Relaxed structures from a DFT study of an adlayer of atomic Si on Ni-terminated δ-Ni2Si(100) (axes b < a < c)

They can include metastable forms and reference structures, such as a clean host or a free molecule. Learned potentials proposed many of the starting structures, and made any amorphous part.

A slab (Ni48Si40), relaxed in rev-vdW-DF2 with the first 32 atoms held:
88
Lattice="10.2355 0 0 -0.551 10.2207 0 0 0 22.5" pbc="T T F"
Ni 0.311 1.679 6
Ni 7.85 4.234 6
Ni 5.154 6.789 6
Ni 2.457 9.344 6
Ni 4.737 0.949 6.646
Ni 2.041 3.504 6.646
Ni 9.58 6.059 6.646
Ni 6.883 8.614 6.646
Si 9.008 0.055 6.872
Si 6.311 2.61 6.872
Si 3.615 5.165 6.872
Si 0.918 7.72 6.872
Si 2.542 1.332 7.232
Si -0.155 3.887 7.232
Si 7.384 6.443 7.232
Si 4.687 8.998 7.232
Ni 8.507 2.226 7.459
Ni 5.81 4.782 7.459
Ni 3.114 7.337 7.459
Ni 0.417 9.892 7.459
Ni 6.777 0.401 8.104
Ni 4.081 2.956 8.104
Ni 1.384 5.511 8.104
Ni 8.923 8.067 8.104
Ni 0.762 2.154 8.508
Ni 8.3 4.709 8.508
Ni 5.604 7.264 8.508
Ni 2.907 9.819 8.508
Ni 9.268 0.329 9.154
Ni 6.571 2.884 9.154
Ni 3.874 5.439 9.154
Ni 1.178 7.994 9.154
Si 5.002 1.228 9.31
Si 2.301 3.786 9.283
Si 9.852 6.346 9.338
Si 7.151 8.889 9.283
Si 8.781 2.483 9.726
Si 6.052 5.069 9.726
Si 3.361 7.626 9.7
Si 0.693 10.154 9.7
Ni 2.798 1.602 9.899
Ni 0.111 4.173 9.898
Ni 7.655 6.724 9.898
Ni 4.943 9.268 9.899
Ni 7.254 0.858 10.614
Ni 4.511 3.457 10.614
Ni 1.869 6.077 10.692
Ni 9.462 8.581 10.692
Ni 7.809 4.191 10.989
Ni 0.245 1.517 11.135
Ni 4.996 6.714 11.135
Ni 2.289 9.167 11.236
Ni 1.986 3.476 11.533
Ni 6.858 8.558 11.533
Ni 4.662 0.87 11.582
Ni 9.503 5.979 11.601
Si 6.211 2.504 11.902
Si 2.454 1.292 12.119
Si 10.008 3.782 12.115
Si 3.527 5.082 12.066
Si 7.282 6.365 12.115
Si 4.652 8.908 12.119
Si 8.378 10.183 12.066
Si 0.796 7.591 12.177
Ni 8.401 2.251 12.477
Ni 5.84 4.677 12.477
Ni 3.163 7.286 12.866
Ni 0.364 9.939 12.866
Ni 6.715 0.265 13.092
Ni 3.948 2.887 13.092
Ni 1.233 5.343 13.094
Ni 8.763 7.907 13.094
Si 2.478 9.367 13.686
Si 0.055 1.604 13.847
Si 5.093 6.529 13.847
Si 1.807 3.282 14.131
Si 6.674 8.369 14.131
Si 4.652 0.858 14.161
Si 7.516 3.882 14.155
Si 9.212 5.671 14.165
Si 1.844 6.979 14.695
Si 0.128 8.605 14.695
Si 8.078 1.627 14.755
Si 5.234 4.321 14.755
Si 6.49 0.012 15.518
Si 3.708 2.648 15.518
Si 0.887 5.008 15.565
Si 8.447 7.543 15.566

A slab (Ni48Si40), relaxed in rev-vdW-DF2 with the first 32 atoms held:
88
Lattice="10.2355 0 0 -0.551 10.2207 0 0 0 22.5" pbc="T T F"
Ni 0.311 1.679 6
Ni 7.85 4.234 6
Ni 5.154 6.789 6
Ni 2.457 9.344 6
Ni 4.737 0.949 6.646
Ni 2.041 3.504 6.646
Ni 9.58 6.059 6.646
Ni 6.883 8.614 6.646
Si 9.008 0.055 6.872
Si 6.311 2.61 6.872
Si 3.615 5.165 6.872
Si 0.918 7.72 6.872
Si 2.542 1.332 7.232
Si -0.155 3.887 7.232
Si 7.384 6.443 7.232
Si 4.687 8.998 7.232
Ni 8.507 2.226 7.459
Ni 5.81 4.782 7.459
Ni 3.114 7.337 7.459
Ni 0.417 9.892 7.459
Ni 6.777 0.401 8.104
Ni 4.081 2.956 8.104
Ni 1.384 5.511 8.104
Ni 8.923 8.067 8.104
Ni 0.762 2.154 8.508
Ni 8.3 4.709 8.508
Ni 5.604 7.264 8.508
Ni 2.907 9.819 8.508
Ni 9.268 0.329 9.154
Ni 6.571 2.884 9.154
Ni 3.874 5.439 9.154
Ni 1.178 7.994 9.154
Si 4.998 1.222 9.309
Si 2.302 3.788 9.306
Si 9.849 6.336 9.307
Si 7.141 8.889 9.307
Si 8.768 2.501 9.717
Si 6.059 5.074 9.716
Si 3.378 7.616 9.678
Si 0.696 10.156 9.715
Ni 2.802 1.616 9.9
Ni 0.116 4.174 9.916
Ni 7.653 6.718 9.901
Ni 4.935 9.259 9.931
Ni 7.225 0.873 10.61
Ni 4.547 3.465 10.627
Ni 9.409 8.561 10.629
Ni 1.903 6.062 10.696
Ni 0.275 1.613 11.044
Ni 7.789 4.195 11.04
Ni 4.989 6.704 11.174
Ni 2.378 9.173 11.178
Ni 4.683 0.873 11.579
Ni 1.997 3.487 11.588
Ni 9.561 6.015 11.588
Ni 6.812 8.556 11.577
Si 6.229 2.519 11.951
Si 3.554 5.076 12.035
Si 0.831 7.653 12.042
Si 8.373 10.189 11.952
Si 2.494 1.297 12.121
Si 10.009 3.813 12.141
Si 7.349 6.393 12.123
Si 4.591 8.893 12.174
Ni 8.469 2.191 12.443
Ni 5.868 4.724 12.591
Ni 0.359 9.949 12.602
Ni 3.037 7.249 12.991
Ni 6.677 0.287 13.11
Ni 4.038 2.863 13.093
Ni 8.831 8.022 13.093
Ni 1.223 5.351 13.224
Si 5.147 6.644 13.742
Si 2.324 9.331 13.734
Si 0.032 1.487 13.941
Si 1.788 3.235 14.033
Si 7.663 3.942 13.953
Si 9.314 5.788 14.033
Si 4.57 0.796 14.16
Si 6.737 8.432 14.163
Si 7.983 1.667 14.707
Si 5.214 4.309 14.817
Si -0.024 9.265 14.823
Si 3.005 5.547 14.876
Si 1.337 7.147 14.864
Si 6.44 0.043 15.545
Si 3.623 2.641 15.502
Si 8.627 7.588 15.503

A slab (Ni48Si40), relaxed in rev-vdW-DF2 with the first 32 atoms held:
88
Lattice="10.2355 0 0 -0.551 10.2207 0 0 0 22.5" pbc="T T F"
Ni 0.311 1.679 6
Ni 7.85 4.234 6
Ni 5.154 6.789 6
Ni 2.457 9.344 6
Ni 4.737 0.949 6.646
Ni 2.041 3.504 6.646
Ni 9.58 6.059 6.646
Ni 6.883 8.614 6.646
Si 9.008 0.055 6.872
Si 6.311 2.61 6.872
Si 3.615 5.165 6.872
Si 0.918 7.72 6.872
Si 2.542 1.332 7.232
Si -0.155 3.887 7.232
Si 7.384 6.443 7.232
Si 4.687 8.998 7.232
Ni 8.507 2.226 7.459
Ni 5.81 4.782 7.459
Ni 3.114 7.337 7.459
Ni 0.417 9.892 7.459
Ni 6.777 0.401 8.104
Ni 4.081 2.956 8.104
Ni 1.384 5.511 8.104
Ni 8.923 8.067 8.104
Ni 0.762 2.154 8.508
Ni 8.3 4.709 8.508
Ni 5.604 7.264 8.508
Ni 2.907 9.819 8.508
Ni 9.268 0.329 9.154
Ni 6.571 2.884 9.154
Ni 3.874 5.439 9.154
Ni 1.178 7.994 9.154
Si 4.999 1.225 9.301
Si 2.302 3.78 9.301
Si 9.841 6.335 9.301
Si 7.144 8.89 9.301
Si 8.768 2.502 9.715
Si 6.072 5.058 9.715
Si 3.375 7.613 9.715
Si 0.679 10.168 9.715
Ni 2.805 1.61 9.905
Ni 0.108 4.165 9.906
Ni 7.647 6.72 9.906
Ni 4.951 9.275 9.905
Ni 7.25 0.9 10.637
Ni 4.554 3.457 10.636
Ni 1.858 6.011 10.636
Ni 9.397 8.566 10.636
Ni 0.264 1.628 11.074
Ni 7.802 4.184 11.074
Ni 5.105 6.738 11.073
Ni 2.409 9.293 11.074
Ni 4.72 0.93 11.576
Ni 2.023 3.486 11.576
Ni 9.562 6.04 11.576
Ni 6.865 8.596 11.576
Si 8.959 0.002 11.989
Si 6.261 2.558 11.989
Si 3.565 5.113 11.991
Si 0.869 7.667 11.99
Si 2.509 1.297 12.14
Si -0.188 3.852 12.14
Si 7.351 6.407 12.14
Si 4.654 8.963 12.14
Ni 8.506 2.226 12.548
Ni 5.81 4.782 12.55
Ni 0.417 9.891 12.549
Ni 3.114 7.337 12.55
Ni 6.689 0.309 13.132
Ni 3.993 2.865 13.132
Ni 1.298 5.419 13.132
Ni 8.836 7.974 13.132
Si 0.105 1.461 14.024
Si 7.645 4.016 14.025
Si 4.947 6.572 14.028
Si 2.251 9.128 14.026
Si 4.513 0.714 14.138
Si 1.817 3.267 14.137
Si 9.357 5.822 14.138
Si 6.66 8.378 14.137
Si 8.009 1.7 14.768
Si 5.315 4.255 14.77
Si 2.614 6.813 14.77
Si -0.081 9.367 14.769
Si 6.437 0.042 15.525
Si 3.741 2.6 15.526
Si 1.046 5.152 15.526
Si 8.584 7.708 15.526

A slab (Ni48Si40), relaxed in rev-vdW-DF2 with the first 32 atoms held:
88
Lattice="10.2355 0 0 -0.551 10.2207 0 0 0 22.5" pbc="T T F"
Ni 0.311 1.679 6
Ni 7.85 4.234 6
Ni 5.154 6.789 6
Ni 2.457 9.344 6
Ni 4.737 0.949 6.646
Ni 2.041 3.504 6.646
Ni 9.58 6.059 6.646
Ni 6.883 8.614 6.646
Si 9.008 0.055 6.872
Si 6.311 2.61 6.872
Si 3.615 5.165 6.872
Si 0.918 7.72 6.872
Si 2.542 1.332 7.232
Si -0.155 3.887 7.232
Si 7.384 6.443 7.232
Si 4.687 8.998 7.232
Ni 8.507 2.226 7.459
Ni 5.81 4.782 7.459
Ni 3.114 7.337 7.459
Ni 0.417 9.892 7.459
Ni 6.777 0.401 8.104
Ni 4.081 2.956 8.104
Ni 1.384 5.511 8.104
Ni 8.923 8.067 8.104
Ni 0.762 2.154 8.508
Ni 8.3 4.709 8.508
Ni 5.604 7.264 8.508
Ni 2.907 9.819 8.508
Ni 9.268 0.329 9.154
Ni 6.571 2.884 9.154
Ni 3.874 5.439 9.154
Ni 1.178 7.994 9.154
Si 5.006 1.227 9.319
Si 2.303 3.782 9.288
Si 9.848 6.334 9.306
Si 7.135 8.894 9.272
Si 8.768 2.518 9.674
Si 6.076 5.053 9.715
Si 3.388 7.605 9.682
Si 0.67 10.176 9.733
Ni 2.812 1.617 9.9
Ni 0.106 4.166 9.923
Ni 7.643 6.709 9.881
Ni 4.941 9.27 9.917
Ni 9.346 8.55 10.59
Ni 7.265 0.954 10.659
Ni 4.601 3.455 10.665
Ni 1.893 6.012 10.652
Ni 0.161 1.627 11.123
Ni 2.414 9.224 11.079
Ni 7.754 4.083 11.176
Ni 5.016 6.652 11.177
Ni 6.807 8.559 11.51
Ni 4.661 0.868 11.586
Ni 2.003 3.478 11.559
Ni 9.522 5.991 11.589
Si 0.826 7.63 11.886
Si 3.55 5.068 12.005
Si 8.345 10.198 11.997
Si 2.433 1.296 12.116
Si 6.224 2.485 12.073
Si 10.029 3.797 12.148
Si 7.306 6.391 12.092
Si 4.586 8.857 12.146
Ni 0.38 9.839 12.423
Ni 5.819 4.753 12.749
Ni 2.984 7.273 12.825
Ni 8.524 2.165 12.886
Ni 6.675 0.197 13.059
Ni 3.959 2.837 13.145
Ni 8.751 8.042 13.056
Ni 1.292 5.346 13.211
Si 7.87 4.234 13.697
Si 2.258 9.279 13.684
Si 5.078 6.7 13.756
Si 0.205 1.376 13.88
Si 4.536 0.757 14.024
Si 1.794 3.199 13.993
Si 9.478 6.016 14.066
Si 6.665 8.42 14.163
Si 7.236 1.811 14.725
Si 5.562 3.458 14.688
Si -0.109 9.295 14.68
Si 1.409 7.157 14.845
Si 3.219 5.77 14.913
Si 8.553 7.712 15.507
Si 5.639 10.127 15.579
Si 3.432 3.53 15.733

A slab (Ni48Si44), relaxed in rev-vdW-DF2 with the first 32 atoms held:
92
Lattice="10.2355 0 0 -0.551 10.2207 0 0 0 22.5" pbc="T T F"
Ni 0.311 1.679 6
Ni 7.85 4.234 6
Ni 5.154 6.789 6
Ni 2.457 9.344 6
Ni 4.737 0.949 6.646
Ni 2.041 3.504 6.646
Ni 9.58 6.059 6.646
Ni 6.883 8.614 6.646
Si 9.008 0.055 6.872
Si 6.311 2.61 6.872
Si 3.615 5.165 6.872
Si 0.918 7.72 6.872
Si 2.542 1.332 7.232
Si -0.155 3.887 7.232
Si 7.384 6.443 7.232
Si 4.687 8.998 7.232
Ni 8.507 2.226 7.459
Ni 5.81 4.782 7.459
Ni 3.114 7.337 7.459
Ni 0.417 9.892 7.459
Ni 6.777 0.401 8.104
Ni 4.081 2.956 8.104
Ni 1.384 5.511 8.104
Ni 8.923 8.067 8.104
Ni 0.762 2.154 8.508
Ni 8.3 4.709 8.508
Ni 5.604 7.264 8.508
Ni 2.907 9.819 8.508
Ni 9.268 0.329 9.154
Ni 6.571 2.884 9.154
Ni 3.874 5.439 9.154
Ni 1.178 7.994 9.154
Si 5.015 1.234 9.321
Si 2.326 3.789 9.321
Si 9.849 6.344 9.328
Si 7.14 8.895 9.304
Si 8.759 2.536 9.678
Si 6.06 5.07 9.687
Si 3.393 7.597 9.683
Si 0.68 10.158 9.733
Ni 2.83 1.614 9.881
Ni 0.131 4.171 9.891
Ni 7.625 6.707 9.918
Ni 4.942 9.275 9.914
Ni 9.371 8.515 10.587
Ni 7.238 0.969 10.658
Ni 4.616 3.52 10.722
Ni 1.923 6.019 10.701
Ni 0.162 1.622 11.076
Ni 2.388 9.161 11.073
Ni 7.647 4.096 11.184
Ni 4.975 6.606 11.215
Ni 4.706 0.829 11.606
Ni 2.075 3.373 11.59
Ni 9.467 5.942 11.59
Ni 6.743 8.616 11.575
Si 8.889 0 11.934
Si 0.798 7.556 12.03
Si 2.5 1.16 12.064
Si 6.226 2.529 12.1
Si -0.159 3.766 12.072
Si 7.213 6.441 12.123
Si 4.524 8.848 12.138
Si 3.527 5.052 12.168
Ni 0.353 9.791 12.41
Ni 8.554 2.281 12.949
Ni 2.948 7.333 12.926
Ni 8.772 8.047 13.041
Ni 5.701 4.873 13.14
Ni 1.308 5.276 13.14
Ni 6.785 0.425 13.18
Ni 4.093 2.764 13.214
Si 7.919 4.443 13.519
Si 0.313 1.434 13.584
Si 4.998 6.914 13.905
Si 4.264 0.499 13.995
Si 9.513 6.07 14.043
Si 1.861 3.112 14.06
Si 6.731 8.49 14.099
Si 1.927 9.161 14.071
Si 6.004 2.22 14.716
Si -0.386 9.463 14.741
Si 8.411 0.773 14.97
Si 4.347 4.34 15.047
Si 2.514 5.845 15.101
Si 8.79 3.1 15.357
Si 0.56 4.598 15.47
Si 8.507 7.665 15.526
Si 3.405 7.925 15.477
Si 3.479 2.191 15.633
Si 6.698 4.382 15.64
Si 5.587 10.12 15.601

A slab (Ni48Si44), relaxed in rev-vdW-DF2 with the first 32 atoms held:
92
Lattice="10.2355 0 0 -0.551 10.2207 0 0 0 22.5" pbc="T T F"
Ni 0.311 1.679 6
Ni 7.85 4.234 6
Ni 5.154 6.789 6
Ni 2.457 9.344 6
Ni 4.737 0.949 6.646
Ni 2.041 3.504 6.646
Ni 9.58 6.059 6.646
Ni 6.883 8.614 6.646
Si 9.008 0.055 6.872
Si 6.311 2.61 6.872
Si 3.615 5.165 6.872
Si 0.918 7.72 6.872
Si 2.542 1.332 7.232
Si -0.155 3.887 7.232
Si 7.384 6.443 7.232
Si 4.687 8.998 7.232
Ni 8.507 2.226 7.459
Ni 5.81 4.782 7.459
Ni 3.114 7.337 7.459
Ni 0.417 9.892 7.459
Ni 6.777 0.401 8.104
Ni 4.081 2.956 8.104
Ni 1.384 5.511 8.104
Ni 8.923 8.067 8.104
Ni 0.762 2.154 8.508
Ni 8.3 4.709 8.508
Ni 5.604 7.264 8.508
Ni 2.907 9.819 8.508
Ni 9.268 0.329 9.154
Ni 6.571 2.884 9.154
Ni 3.874 5.439 9.154
Ni 1.178 7.994 9.154
Si 2.291 3.768 9.32
Si 7.134 8.879 9.269
Si 5.002 1.22 9.351
Si 9.836 6.338 9.351
Si 8.777 2.521 9.688
Si 6.087 5.048 9.697
Si 3.364 7.628 9.696
Si 0.697 10.177 9.688
Ni 7.641 6.721 9.932
Ni 4.952 9.269 9.933
Ni 2.811 1.606 9.951
Ni 0.104 4.171 9.95
Ni 7.229 0.948 10.629
Ni 4.598 3.393 10.642
Ni 1.792 6.052 10.642
Ni 9.445 8.547 10.629
Ni 0.335 1.704 11.029
Ni 5.161 6.797 10.985
Ni 7.732 4.089 11.138
Ni 2.319 9.217 11.138
Ni 4.679 0.778 11.64
Ni 9.413 5.991 11.639
Ni 6.912 8.645 11.575
Si 9.059 0.108 11.716
Ni 2.073 3.538 11.671
Si 3.645 5.197 11.662
Si 6.252 2.494 12.034
Si 0.806 7.654 12.035
Si 2.453 1.356 12.2
Si -0.126 3.8 12.2
Si 7.218 6.47 12.189
Si 4.724 8.833 12.189
Ni 5.724 4.781 12.711
Ni 3.119 7.25 12.712
Ni 8.614 2.205 12.826
Ni 0.39 9.997 12.825
Ni 6.798 0.417 13.146
Ni 4.163 2.733 13.131
Ni 1.157 5.581 13.13
Ni 8.938 8.089 13.146
Si 7.777 4.233 13.554
Si 2.46 9.271 13.554
Si 6.731 8.454 14.023
Si 4.634 0.661 14.136
Si 2.332 3.811 14.113
Si 3.957 5.524 14.115
Si 9.298 5.941 14.135
Si 9.123 0.175 14.183
Si 1.317 0.971 14.939
Si 9.79 2.644 14.938
Si 6.209 6.021 14.929
Si 4.329 7.797 14.93
Si 7.478 2.069 15.029
Si 5.578 3.623 14.953
Si 1.968 7.04 14.953
Si 0.314 8.852 15.029
Si 3.478 2.247 15.541
Si 0.709 4.872 15.54
Si 8.484 7.71 15.59
Si 5.896 10.166 15.589

A slab (Ni48Si44), relaxed in rev-vdW-DF2 with the first 32 atoms held:
92
Lattice="10.2355 0 0 -0.551 10.2207 0 0 0 22.5" pbc="T T F"
Ni 0.311 1.679 6
Ni 7.85 4.234 6
Ni 5.154 6.789 6
Ni 2.457 9.344 6
Ni 4.737 0.949 6.646
Ni 2.041 3.504 6.646
Ni 9.58 6.059 6.646
Ni 6.883 8.614 6.646
Si 9.008 0.055 6.872
Si 6.311 2.61 6.872
Si 3.615 5.165 6.872
Si 0.918 7.72 6.872
Si 2.542 1.332 7.232
Si -0.155 3.887 7.232
Si 7.384 6.443 7.232
Si 4.687 8.998 7.232
Ni 8.507 2.226 7.459
Ni 5.81 4.782 7.459
Ni 3.114 7.337 7.459
Ni 0.417 9.892 7.459
Ni 6.777 0.401 8.104
Ni 4.081 2.956 8.104
Ni 1.384 5.511 8.104
Ni 8.923 8.067 8.104
Ni 0.762 2.154 8.508
Ni 8.3 4.709 8.508
Ni 5.604 7.264 8.508
Ni 2.907 9.819 8.508
Ni 9.268 0.329 9.154
Ni 6.571 2.884 9.154
Ni 3.874 5.439 9.154
Ni 1.178 7.994 9.154
Si 4.995 1.227 9.35
Si 2.291 3.768 9.266
Si 9.843 6.331 9.35
Si 7.134 8.879 9.321
Si 8.758 2.518 9.696
Si 6.09 5.067 9.688
Si 3.384 7.632 9.688
Si 0.694 10.158 9.696
Ni 2.799 1.611 9.931
Ni 0.109 4.159 9.931
Ni 7.652 6.717 9.953
Ni 4.947 9.28 9.954
Ni 7.188 0.94 10.64
Ni 4.601 3.438 10.628
Ni 1.838 6.058 10.628
Ni 9.439 8.505 10.641
Ni 0.318 1.686 10.985
Ni 5.178 6.814 11.031
Ni 7.713 4.11 11.137
Ni 2.341 9.201 11.137
Ni 4.573 0.88 11.636
Ni 2.07 3.535 11.57
Ni 9.52 5.892 11.636
Si 9.039 0.087 11.669
Si 3.666 5.218 11.721
Ni 6.917 8.65 11.672
Si 6.2 2.545 12.03
Si 0.86 7.606 12.03
Si 2.378 1.361 12.188
Si -0.118 3.725 12.188
Si 7.295 6.469 12.206
Si 4.719 8.91 12.206
Ni 8.513 2.142 12.71
Ni 0.333 9.893 12.71
Ni 5.782 4.885 12.826
Ni 3.219 7.314 12.825
Ni 6.552 0.474 13.127
Ni 4.093 2.975 13.138
Ni 1.401 5.526 13.139
Ni 9.009 7.845 13.128
Si 7.855 4.162 13.554
Si 2.387 9.346 13.553
Si 1.889 3.345 14.017
Si 9.362 0.426 14.12
Si 4.458 0.837 14.134
Si 9.481 5.773 14.133
Si 7.188 8.937 14.116
Si 3.73 5.287 14.194
Si 1.38 0.914 14.922
Si 7.366 1.936 14.949
Si 9.725 2.701 14.923
Si 6.164 6.09 14.936
Si 4.403 7.765 14.931
Si 0.19 8.738 14.949
Si 5.716 3.751 15.025
Si 2.092 7.187 15.024
Si 8.328 7.36 15.536
Si 5.554 9.99 15.537
Si 3.646 2.621 15.585
Si 1.071 5.062 15.584

A slab (Ni48Si46), relaxed in rev-vdW-DF2 with the first 32 atoms held:
94
Lattice="10.2355 0 0 -0.551 10.2207 0 0 0 22.5" pbc="T T F"
Ni 0.311 1.679 6
Ni 7.85 4.234 6
Ni 5.154 6.789 6
Ni 2.457 9.344 6
Ni 4.737 0.949 6.646
Ni 2.041 3.504 6.646
Ni 9.58 6.059 6.646
Ni 6.883 8.614 6.646
Si 9.008 0.055 6.872
Si 6.311 2.61 6.872
Si 3.615 5.165 6.872
Si 0.918 7.72 6.872
Si 2.542 1.332 7.232
Si -0.155 3.887 7.232
Si 7.384 6.443 7.232
Si 4.687 8.998 7.232
Ni 8.507 2.226 7.459
Ni 5.81 4.782 7.459
Ni 3.114 7.337 7.459
Ni 0.417 9.892 7.459
Ni 6.777 0.401 8.104
Ni 4.081 2.956 8.104
Ni 1.384 5.511 8.104
Ni 8.923 8.067 8.104
Ni 0.762 2.154 8.508
Ni 8.3 4.709 8.508
Ni 5.604 7.264 8.508
Ni 2.907 9.819 8.508
Ni 9.268 0.329 9.154
Ni 6.571 2.884 9.154
Ni 3.874 5.439 9.154
Ni 1.178 7.994 9.154
Si 5.004 1.229 9.297
Si 9.846 6.34 9.298
Si 2.32 3.793 9.376
Si 7.163 8.903 9.379
Si 8.771 2.518 9.68
Si 6.081 5.064 9.695
Si 3.378 7.629 9.68
Si 0.687 10.174 9.695
Ni 0.123 4.169 9.938
Ni 4.965 9.279 9.939
Ni 2.808 1.613 9.95
Ni 7.65 6.724 9.952
Ni 7.278 0.961 10.68
Ni 4.605 3.474 10.659
Ni 1.885 6.072 10.68
Ni 9.446 8.584 10.659
Ni 0.16 1.55 11.082
Ni 7.742 4.112 11.087
Ni 5.002 6.661 11.082
Ni 2.348 9.222 11.087
Ni 4.751 0.932 11.566
Ni 9.595 6.041 11.568
Ni 1.942 3.37 11.655
Ni 6.782 8.478 11.659
Si 3.517 5.064 11.986
Si 8.358 10.174 11.986
Si 6.258 2.548 12.141
Si 0.865 7.658 12.141
Si 2.565 1.173 12.18
Si 9.945 3.857 12.152
Si 7.408 6.283 12.181
Si 4.55 8.969 12.152
Ni 5.829 4.756 12.767
Ni 0.437 9.866 12.768
Ni 8.434 2.272 12.863
Ni 3.041 7.382 12.863
Ni 6.75 0.318 13.142
Ni 4.036 2.885 13.113
Ni 1.359 5.425 13.144
Ni 8.88 7.996 13.115
Si 0.322 1.696 13.471
Si 5.167 6.808 13.472
Si 4.621 0.739 14.06
Si 1.942 3.378 14.068
Si 7.74 4.18 14.055
Si 9.463 5.85 14.061
Si 6.787 8.492 14.07
Si 2.348 9.29 14.055
Si 4.765 4.523 14.884
Si 9.606 9.637 14.884
Si 8.485 1.187 14.974
Si 3.09 6.291 14.972
Si 3.747 2.453 15.49
Si 8.589 7.565 15.493
Si 0.968 5.092 15.587
Si 5.812 10.201 15.588
Si 0.064 2.699 15.807
Si 4.894 7.812 15.806
Si 6.712 4.07 16.239
Si 1.317 9.177 16.239
Si 1.89 1.284 16.275
Si 6.724 6.397 16.264

A slab (Ni48Si46), relaxed in rev-vdW-DF2 with the first 32 atoms held:
94
Lattice="10.2355 0 0 -0.551 10.2207 0 0 0 22.5" pbc="T T F"
Ni 0.311 1.679 6
Ni 7.85 4.234 6
Ni 5.154 6.789 6
Ni 2.457 9.344 6
Ni 4.737 0.949 6.646
Ni 2.041 3.504 6.646
Ni 9.58 6.059 6.646
Ni 6.883 8.614 6.646
Si 9.008 0.055 6.872
Si 6.311 2.61 6.872
Si 3.615 5.165 6.872
Si 0.918 7.72 6.872
Si 2.542 1.332 7.232
Si -0.155 3.887 7.232
Si 7.384 6.443 7.232
Si 4.687 8.998 7.232
Ni 8.507 2.226 7.459
Ni 5.81 4.782 7.459
Ni 3.114 7.337 7.459
Ni 0.417 9.892 7.459
Ni 6.777 0.401 8.104
Ni 4.081 2.956 8.104
Ni 1.384 5.511 8.104
Ni 8.923 8.067 8.104
Ni 0.762 2.154 8.508
Ni 8.3 4.709 8.508
Ni 5.604 7.264 8.508
Ni 2.907 9.819 8.508
Ni 9.268 0.329 9.154
Ni 6.571 2.884 9.154
Ni 3.874 5.439 9.154
Ni 1.178 7.994 9.154
Si 5.002 1.228 9.408
Si 2.286 3.763 9.402
Si 9.845 6.339 9.408
Si 7.128 8.873 9.402
Si 8.758 2.523 9.711
Si 6.093 5.049 9.711
Si 3.365 7.633 9.711
Si 0.699 10.159 9.711
Ni 2.82 1.601 9.957
Ni 0.099 4.18 9.956
Ni 7.663 6.711 9.955
Ni 4.941 9.291 9.956
Ni 7.129 0.957 10.695
Ni 4.616 3.337 10.694
Ni 1.736 6.066 10.693
Ni 9.457 8.448 10.694
Ni 0.441 1.816 10.972
Ni 5.285 6.927 10.972
Ni 7.723 4.099 11.177
Ni 2.33 9.211 11.176
Si 9.148 0.204 11.395
Si 3.756 5.314 11.394
Ni 4.645 0.853 11.797
Ni 9.489 5.962 11.796
Ni 2.176 3.647 11.871
Ni 7.018 8.757 11.87
Si 2.425 1.333 12.183
Si 6.204 2.497 12.175
Si -0.148 3.771 12.184
Si 7.269 6.444 12.182
Si 0.811 7.607 12.173
Si 4.694 8.883 12.182
Ni 8.556 2.112 12.628
Ni 5.693 4.826 12.624
Ni 3.164 7.223 12.623
Ni 0.3 9.934 12.626
Ni 6.577 0.404 13.551
Ni 4.093 2.757 13.552
Ni 1.182 5.513 13.553
Ni 8.935 7.865 13.55
Si 7.628 4.001 13.68
Si 2.235 9.11 13.68
Si 3.551 5.097 13.759
Si 8.392 10.205 13.761
Si 1.67 3.111 14.065
Si 6.509 8.221 14.063
Si 4.337 0.526 14.305
Si 9.179 5.636 14.305
Si 1.034 0.705 14.809
Si 9.537 2.346 14.811
Si 5.875 5.814 14.81
Si 4.144 7.457 14.807
Si 6.246 2.541 14.91
Si 0.857 7.647 14.91
Si 7.718 0.8 15.783
Si 3.008 1.93 15.756
Si 4.428 3.918 15.784
Si 0.417 4.384 15.757
Si 2.33 5.906 15.786
Si 7.849 7.042 15.753
Si 9.276 9.024 15.783
Si 5.26 9.493 15.756
